Relaxed crystal structures

CrAl7 (Fm-3m), no spin, relaxed in r2SCAN:
{"group": "Fm-3m", "cell": {"a": 7.828}, "sites": [["Cr", "4a", 0, 0, 0], ["Al", "4b", 0.5, 0.5, 0.5], ["Al", "24d", 0, 0.25, 0.25]]}

CrAl7 (Fm-3m), relaxed in revTPSS:
{"group": "Fm-3m", "cell": {"a": 7.906}, "sites": [["Cr", "4a", 0, 0, 0], ["Al", "4b", 0.5, 0.5, 0.5], ["Al", "24d", 0, 0.25, 0.25]]}

CrAl6 (Cmcm), relaxed in revTPSS:
{"group": "Cmcm", "cell": {"a": 7.56, "b": 6.518, "c": 8.817}, "sites": [["Cr", "4c", 0, 0.457, 0.25], ["Al", "8e", 0.3279, 0, 0], ["Al", "8f", 0, 0.1386, 0.1002], ["Al", "8g", 0.3168, 0.2862, 0.25]]}

Eu5Al9 (R-3m), relaxed in r2SCAN:
{"group": "R-3m", "cell": {"a": 5.69, "c": 34.684}, "sites": [["Eu", "3a", 0, 0, 0], ["Eu", "6c", 0, 0, 0.184], ["Eu", "6c", 0, 0, 0.2823], ["Al", "3b", 0, 0, 0.5], ["Al", "6c", 0, 0, 0.3733], ["Al", "18h", 0.1624, 0.8376, 0.1007]]}
